Relaxed structures from a DFT study of one Ag atom on free-standing monolayer 1H-WS2 with O in place of one S of the upper face

They can include metastable forms and reference structures, such as a clean host or a free molecule. Learned potentials proposed many of the starting structures, and made any amorphous part.

A slab (AgOS53W27, net moment 1 μB), relaxed in r2SCAN+rVV10:
82
Lattice="14.2655 8.2362 0 -14.2655 8.2362 0 0 0 17" pbc="T T F"
S 14.252 8.228 5.983
S -1.61 2.732 6.123
S 1.586 2.735 6.119
S -11.104 8.236 6.122
S 11.08 8.241 6.123
S -1.589 13.708 6.119
S 1.567 13.711 6.122
S -6.355 5.484 6.174
S -3.186 5.479 6.167
S -0.013 5.485 6.152
S 3.162 5.478 6.166
S 6.329 5.485 6.17
S 9.495 5.481 6.152
S -7.937 8.231 6.166
S -4.767 8.227 6.176
S -1.599 8.225 6.17
S 1.575 8.225 6.17
S 4.744 8.228 6.176
S 7.914 8.232 6.167
S -9.514 10.976 6.158
S -6.349 10.972 6.17
S -3.177 10.972 6.166
S -0.011 10.964 6.158
S 3.155 10.971 6.166
S 6.325 10.974 6.174
S 9.491 10.977 6.162
S 4.744 13.718 6.158
W 1.513 0.874 7.627
W 12.728 9.108 7.635
W -0.014 14.701 7.627
W -3.176 3.636 7.717
W -0.012 3.631 7.69
W 3.152 3.633 7.714
W 6.33 3.653 7.73
W -7.947 6.403 7.73
W -4.766 6.394 7.737
W -1.596 6.388 7.727
W 1.572 6.387 7.726
W 4.742 6.394 7.735
W 7.922 6.401 7.727
W -9.538 9.145 7.71
W -6.355 9.144 7.735
W -3.179 9.145 7.735
W -0.013 9.14 7.73
W 3.156 9.144 7.735
W 6.331 9.143 7.737
W 9.515 9.145 7.717
W -4.759 11.894 7.726
W -1.584 11.902 7.714
W 1.563 11.901 7.71
W 4.733 11.893 7.73
W 7.912 11.888 7.734
W -3.164 14.644 7.69
W 3.136 14.646 7.699
O -0.01 16.462 8.732
S -1.563 2.667 9.248
S 1.537 2.664 9.248
S 11.161 8.232 9.248
S -1.552 13.785 9.248
S -0.012 5.449 9.276
S -6.359 5.485 9.296
S -3.174 5.462 9.291
S 3.15 5.46 9.288
S 6.335 5.484 9.294
S -11.201 8.233 9.262
S -7.96 8.234 9.291
S -4.767 8.228 9.299
S -1.595 8.221 9.294
S 1.57 8.219 9.293
S 4.743 8.227 9.299
S 7.934 8.23 9.291
S -9.533 10.965 9.285
S -6.347 10.979 9.293
S -3.167 10.991 9.288
S -0.011 10.986 9.285
S 3.141 10.989 9.291
S 6.322 10.978 9.296
S 9.511 10.966 9.288
S -4.739 13.734 9.276
S 4.716 13.734 9.283
S 1.522 13.797 9.262
Ag 0.909 15.93 11.017

A slab (AgOS53W27, net moment 1 μB), relaxed in r2SCAN+rVV10:
82
Lattice="14.2655 8.2362 0 -14.2655 8.2362 0 0 0 17" pbc="T T F"
S -0.001 0 5.982
S -1.6 2.743 6.118
S 1.595 2.74 6.123
S -11.096 8.249 6.123
S 11.089 8.245 6.121
S -1.582 13.719 6.121
S 1.574 13.716 6.118
S 4.759 2.749 6.161
S -9.51 5.489 6.151
S -6.344 5.493 6.169
S -3.176 5.486 6.165
S -0.002 5.493 6.151
S 3.171 5.487 6.166
S 6.34 5.492 6.173
S 9.507 5.49 6.157
S -7.929 8.24 6.166
S -4.759 8.236 6.175
S -1.59 8.233 6.169
S 1.584 8.234 6.169
S 4.752 8.235 6.175
S 7.922 8.24 6.165
S -6.34 10.982 6.173
S -3.169 10.979 6.165
S -0.004 10.972 6.157
S 3.162 10.98 6.165
S 6.334 10.981 6.169
S 9.499 10.984 6.157
W -1.528 0.882 7.627
W 1.522 0.88 7.635
W -0.001 14.709 7.626
W -3.167 3.642 7.714
W -0.003 3.639 7.689
W 3.161 3.644 7.717
W -6.345 3.661 7.729
W 6.338 3.66 7.734
W -7.937 6.409 7.726
W -4.757 6.402 7.734
W -1.587 6.395 7.725
W 1.581 6.396 7.726
W 4.751 6.402 7.736
W 7.932 6.411 7.729
W 11.114 6.418 7.699
W -0.002 9.149 7.729
W -9.53 9.153 7.717
W -6.346 9.152 7.736
W -3.17 9.152 7.734
W 3.165 9.153 7.734
W 6.34 9.152 7.734
W 9.524 9.153 7.709
W -4.748 11.902 7.729
W -1.578 11.909 7.709
W 1.569 11.91 7.713
W 4.744 11.902 7.725
W 3.149 14.652 7.689
O 14.26 8.234 8.732
S -1.552 2.673 9.248
S 1.548 2.675 9.248
S -11.176 8.24 9.248
S 1.537 13.793 9.248
S 4.74 2.738 9.287
S -6.35 5.492 9.293
S -3.165 5.468 9.287
S -0.003 5.458 9.276
S 3.159 5.471 9.29
S 6.345 5.493 9.295
S 9.534 5.506 9.282
S -7.949 8.238 9.29
S -4.758 8.235 9.298
S -1.585 8.227 9.292
S 1.58 8.229 9.293
S 4.752 8.236 9.298
S 7.945 8.242 9.29
S 11.186 8.241 9.261
S -6.337 10.986 9.295
S -3.156 10.997 9.29
S -0.004 10.994 9.284
S 3.152 10.999 9.287
S 6.332 10.987 9.292
S 9.518 10.973 9.284
S 4.724 13.742 9.275
S -1.537 13.804 9.261
Ag 13.337 7.701 11.018

A slab (AgOS53W27, net moment 1 μB), relaxed in r2SCAN+rVV10:
82
Lattice="14.2655 8.2362 0 -14.2655 8.2362 0 0 0 17" pbc="T T F"
S -0.001 0 5.951
S -1.601 2.747 6.095
S 1.598 2.747 6.095
S 4.763 2.75 6.143
S -4.765 2.75 6.143
S -9.506 5.487 6.136
S -0.001 5.497 6.136
S 9.504 5.487 6.136
S -11.087 8.247 6.095
S 11.085 8.247 6.095
S -0.001 10.972 6.143
S -1.581 13.713 6.096
S 1.579 13.713 6.095
S -6.342 5.493 6.158
S -3.175 5.489 6.152
S 3.173 5.489 6.151
S 6.339 5.492 6.157
S -7.925 8.24 6.152
S -4.756 8.236 6.164
S -1.588 8.235 6.158
S 1.585 8.234 6.157
S 4.754 8.236 6.162
S 7.923 8.24 6.15
S -6.339 10.98 6.158
S -3.168 10.978 6.152
S 3.166 10.978 6.151
S 6.337 10.981 6.157
W -1.529 0.882 7.597
W 1.527 0.882 7.596
W -0.001 14.708 7.597
W -3.164 3.643 7.697
W -0.001 3.637 7.669
W 3.161 3.643 7.696
W -6.342 3.661 7.718
W 6.34 3.66 7.717
W -11.116 6.417 7.669
W -7.936 6.41 7.712
W -4.755 6.402 7.723
W -1.585 6.396 7.713
W 1.583 6.396 7.712
W 4.753 6.402 7.722
W 7.933 6.409 7.712
W 11.114 6.417 7.669
W -9.53 9.153 7.696
W -6.345 9.152 7.723
W -3.169 9.154 7.723
W -0.001 9.15 7.718
W 3.166 9.154 7.722
W 6.343 9.152 7.722
W 9.527 9.153 7.696
W -4.748 11.903 7.713
W -1.575 11.912 7.697
W 1.573 11.911 7.697
W 4.746 11.902 7.712
O -0.001 0 8.696
S -1.547 2.664 9.227
S 1.545 2.664 9.226
S -11.186 8.242 9.226
S 11.184 8.243 9.226
S -1.536 13.801 9.227
S 1.534 13.801 9.226
S -4.742 2.736 9.269
S 4.739 2.737 9.269
S -9.543 5.509 9.26
S -6.349 5.492 9.281
S -3.162 5.466 9.275
S -0.001 5.454 9.26
S 3.16 5.466 9.274
S 6.347 5.492 9.28
S 9.541 5.509 9.26
S -7.952 8.24 9.275
S -4.756 8.236 9.287
S -1.583 8.228 9.281
S 1.581 8.228 9.281
S 4.754 8.236 9.286
S 7.949 8.24 9.274
S -6.336 10.988 9.281
S -3.155 11.001 9.275
S -0.001 10.998 9.27
S 3.153 11.001 9.274
S 6.334 10.987 9.281
Ag 0.012 0.04 11.049

A slab (AgOS53W27, net moment 1 μB), relaxed in r2SCAN+rVV10:
82
Lattice="14.2655 8.2362 0 -14.2655 8.2362 0 0 0 17" pbc="T T F"
S -0.001 0.007 5.982
S -1.596 2.753 6.121
S 1.593 2.753 6.121
S -11.092 8.257 6.118
S 11.089 8.257 6.118
S -1.576 13.727 6.123
S 1.573 13.727 6.123
S -4.763 2.76 6.157
S 4.761 2.76 6.157
S -9.509 5.498 6.151
S -6.343 5.503 6.17
S -3.175 5.498 6.165
S -0.001 5.501 6.157
S 3.173 5.498 6.165
S 6.34 5.503 6.17
S 9.507 5.498 6.151
S -4.756 8.246 6.175
S -1.587 8.242 6.173
S 1.585 8.242 6.173
S 4.754 8.246 6.175
S -7.928 8.25 6.165
S 7.926 8.25 6.165
S -6.338 10.99 6.169
S -3.167 10.989 6.167
S -0.001 10.983 6.162
S 3.164 10.989 6.167
S 6.336 10.99 6.169
W -1.528 0.889 7.626
W 1.526 0.889 7.626
W -0.001 14.72 7.634
W -0.001 3.644 7.699
W -6.344 3.67 7.73
W -3.165 3.655 7.709
W 3.163 3.655 7.709
W 6.341 3.67 7.73
W -11.115 6.426 7.689
W -7.936 6.419 7.725
W -4.756 6.412 7.735
W -1.586 6.404 7.729
W 1.584 6.404 7.729
W 4.754 6.412 7.735
W 7.934 6.419 7.725
W 11.112 6.426 7.689
W -9.53 9.165 7.714
W -6.345 9.161 7.735
W -3.169 9.163 7.736
W -0.001 9.16 7.734
W 3.167 9.163 7.736
W 6.343 9.161 7.735
W 9.528 9.165 7.714
W -4.749 11.911 7.726
W -1.576 11.919 7.717
W 1.573 11.919 7.717
W 4.747 11.911 7.726
O -0.001 0.012 8.732
S -11.177 8.251 9.248
S 11.175 8.251 9.248
S -1.543 13.801 9.248
S 1.541 13.801 9.248
S -4.744 2.749 9.284
S -1.544 2.671 9.261
S 1.542 2.671 9.261
S 4.742 2.749 9.284
S -9.54 5.517 9.276
S -6.35 5.502 9.293
S -3.165 5.477 9.29
S -0.001 5.469 9.282
S 3.163 5.477 9.29
S 6.348 5.502 9.293
S 9.537 5.517 9.276
S -7.95 8.249 9.288
S -4.757 8.245 9.299
S -1.585 8.238 9.296
S 1.583 8.238 9.296
S 4.755 8.245 9.299
S 7.948 8.249 9.288
S -6.336 10.996 9.294
S -3.158 11.008 9.29
S -0.001 11.005 9.288
S 3.156 11.008 9.29
S 6.334 10.996 9.294
Ag -0.001 1.08 11.018

A slab (AgOS53W27, net moment 1 μB), relaxed in r2SCAN+rVV10:
82
Lattice="14.2655 8.2362 0 -14.2655 8.2362 0 0 0 17" pbc="T T F"
Ag -3.192 1.842 5.865
S -14.248 8.225 7.815
S -1.583 2.727 7.949
S 11.112 8.242 7.949
S -4.741 2.736 7.986
S 1.616 2.732 7.963
S -9.493 5.48 7.991
S -6.328 5.482 8.008
S -3.155 5.479 7.997
S 0.022 5.484 7.99
S 3.192 5.479 8.005
S 6.359 5.481 8.009
S -11.079 8.24 7.963
S -7.911 8.23 8.004
S -4.739 8.224 8.013
S -1.568 8.224 8.009
S 1.605 8.226 8.009
S 4.773 8.227 8.013
S 7.943 8.228 7.997
S -9.487 10.974 7.999
S -6.322 10.969 8.009
S -3.149 10.968 8.005
S 0.017 10.964 7.999
S 3.182 10.972 8.004
S 6.353 10.974 8.008
S -4.739 13.71 7.99
S -1.559 13.706 7.963
S 1.589 13.71 7.963
W -1.51 0.871 9.469
W -3.146 3.631 9.547
W 0.02 3.631 9.535
W -11.098 6.407 9.529
W -12.727 9.108 9.475
W 9.547 9.144 9.546
W -3.136 14.638 9.535
W 0.014 14.703 9.475
W 3.183 3.636 9.556
W -6.325 3.651 9.575
W -7.919 6.4 9.566
W -4.738 6.388 9.571
W -1.564 6.384 9.562
W 1.603 6.389 9.566
W 4.773 6.393 9.573
W 7.954 6.398 9.562
W -9.511 9.143 9.556
W -6.328 9.14 9.574
W -3.151 9.142 9.573
W 0.018 9.14 9.57
W 3.185 9.145 9.574
W 6.363 9.144 9.571
W -7.907 11.886 9.57
W -4.732 11.889 9.566
W -1.558 11.897 9.556
W 1.591 11.9 9.556
W 4.763 11.893 9.566
O -14.253 8.228 10.552
S -4.722 2.726 11.122
S -1.539 2.667 11.084
S 1.571 2.67 11.087
S 0.019 5.449 11.116
S -9.523 5.498 11.116
S -6.332 5.481 11.133
S -3.145 5.457 11.123
S 3.182 5.462 11.129
S 6.367 5.483 11.131
S -11.156 8.233 11.086
S -7.931 8.229 11.129
S -4.738 8.222 11.135
S -1.566 8.216 11.131
S 1.601 8.221 11.134
S 4.775 8.228 11.135
S 7.967 8.23 11.123
S 11.186 8.234 11.084
S -9.505 10.964 11.126
S -6.319 10.974 11.134
S -3.14 10.985 11.129
S 0.017 10.984 11.126
S 3.173 10.989 11.129
S 6.352 10.978 11.133
S -4.71 13.73 11.116
S -1.527 13.776 11.087
S 1.557 13.78 11.086

A slab (AgOS53W27, net moment 1 μB), relaxed in r2SCAN+rVV10:
82
Lattice="14.2655 8.2362 0 -14.2655 8.2362 0 0 0 17" pbc="T T F"
Ag -0.001 2.003 5.842
S -0.001 -0.001 7.825
S -4.764 2.749 8.019
S -1.594 2.736 7.971
S 1.592 2.736 7.971
S 4.761 2.749 8.019
S -6.343 5.491 8.03
S -3.177 5.486 8.024
S -0.001 5.492 8.004
S 3.175 5.486 8.024
S 6.341 5.491 8.03
S -11.093 8.245 7.976
S -7.928 8.238 8.025
S -4.757 8.235 8.035
S -1.588 8.232 8.03
S 1.586 8.232 8.03
S 4.755 8.235 8.035
S 7.926 8.238 8.025
S 11.091 8.245 7.976
S -6.339 10.978 8.03
S -3.168 10.978 8.026
S -0.001 10.971 8.021
S 3.165 10.978 8.026
S 6.337 10.978 8.03
S -4.758 13.722 8.011
S -1.572 13.714 7.984
S 1.57 13.714 7.984
S 4.756 13.722 8.011
W -1.524 0.88 9.487
W 1.522 0.88 9.487
W -0.001 3.635 9.543
W -3.151 14.649 9.547
W 3.149 14.649 9.548
W -0.001 14.708 9.505
W -3.166 3.644 9.581
W 3.163 3.644 9.581
W -7.936 6.407 9.586
W -4.757 6.401 9.595
W -1.586 6.392 9.584
W 1.584 6.392 9.584
W 4.755 6.401 9.595
W 7.934 6.407 9.586
W -0.001 9.147 9.591
W -9.53 9.153 9.573
W -6.346 9.15 9.595
W -3.169 9.151 9.595
W 3.167 9.151 9.595
W 6.344 9.15 9.595
W 9.528 9.153 9.573
W -7.924 11.896 9.591
W -4.749 11.9 9.587
W -1.576 11.906 9.578
W 1.574 11.906 9.578
W 4.747 11.9 9.587
W 7.922 11.895 9.591
O -0.001 -0.001 10.572
S -1.551 2.674 11.105
S 1.549 2.674 11.105
S 4.742 2.737 11.146
S -3.165 5.469 11.15
S -0.001 5.453 11.133
S 3.163 5.469 11.15
S -11.174 8.241 11.102
S -7.951 8.238 11.148
S 7.949 8.238 11.148
S 11.172 8.241 11.102
S -0.001 10.991 11.147
S 9.521 10.973 11.146
S -4.726 13.742 11.135
S 4.724 13.742 11.135
S -1.545 13.784 11.109
S 1.543 13.784 11.109
S -6.35 5.491 11.154
S 6.348 5.491 11.154
S -4.758 8.234 11.158
S -1.584 8.224 11.153
S 1.582 8.224 11.153
S 4.755 8.234 11.158
S -6.337 10.985 11.155
S -3.159 10.995 11.151
S 3.156 10.995 11.151
S 6.334 10.984 11.155

A slab (OS53W27), relaxed in r2SCAN+rVV10:
81
Lattice="14.2655 8.2362 0 -14.2655 8.2362 0 0 0 17" pbc="T T F"
S 14.253 8.228 6.843
S -1.609 2.731 6.984
S 1.584 2.731 6.984
S 4.748 2.74 7.019
S -6.352 5.484 7.03
S -3.184 5.479 7.025
S -0.012 5.486 7.011
S 3.16 5.479 7.025
S 6.328 5.484 7.03
S 9.494 5.48 7.011
S -11.107 8.24 6.984
S -7.939 8.231 7.025
S -4.767 8.227 7.034
S -1.599 8.227 7.03
S 1.574 8.227 7.03
S 4.743 8.228 7.034
S 7.914 8.231 7.025
S 11.083 8.24 6.984
S -6.351 10.972 7.03
S -3.179 10.973 7.025
S -0.012 10.967 7.019
S 3.154 10.973 7.025
S 6.327 10.972 7.03
S 9.493 10.976 7.019
S -1.586 13.712 6.984
S 1.562 13.712 6.983
S 4.746 13.716 7.011
W 1.511 0.871 8.497
W -0.012 3.632 8.55
W 11.1 6.407 8.55
W 12.73 9.107 8.497
W 3.141 14.643 8.55
W -0.012 14.705 8.497
W -3.175 3.636 8.576
W 3.151 3.636 8.576
W 6.328 3.652 8.591
W -7.946 6.4 8.586
W -4.766 6.394 8.594
W -1.596 6.389 8.586
W 1.571 6.389 8.586
W 4.741 6.394 8.594
W 7.921 6.4 8.586
W -9.54 9.144 8.576
W -6.357 9.143 8.594
W -3.18 9.146 8.594
W -0.012 9.143 8.591
W 3.155 9.146 8.594
W 6.332 9.143 8.594
W 9.515 9.144 8.576
W -4.761 11.894 8.586
W -1.587 11.902 8.576
W 1.563 11.902 8.576
W 4.736 11.894 8.586
W 7.913 11.888 8.591
O 14.253 8.227 9.579
S -1.565 2.67 10.107
S 1.54 2.67 10.107
S 4.73 2.729 10.145
S -3.174 5.463 10.149
S -0.012 5.451 10.136
S 3.149 5.462 10.149
S 9.525 5.498 10.136
S -11.182 8.233 10.107
S -7.959 8.23 10.149
S 7.934 8.23 10.149
S 11.157 8.233 10.107
S -3.17 10.99 10.149
S -0.012 10.988 10.145
S 3.145 10.99 10.149
S 9.511 10.966 10.146
S 4.716 13.734 10.136
S -1.556 13.78 10.107
S 1.531 13.78 10.107
S -6.359 5.483 10.153
S 6.334 5.483 10.153
S -4.767 8.228 10.157
S -1.595 8.222 10.153
S 1.571 8.221 10.153
S 4.743 8.227 10.157
S -6.348 10.978 10.153
S 6.324 10.978 10.153
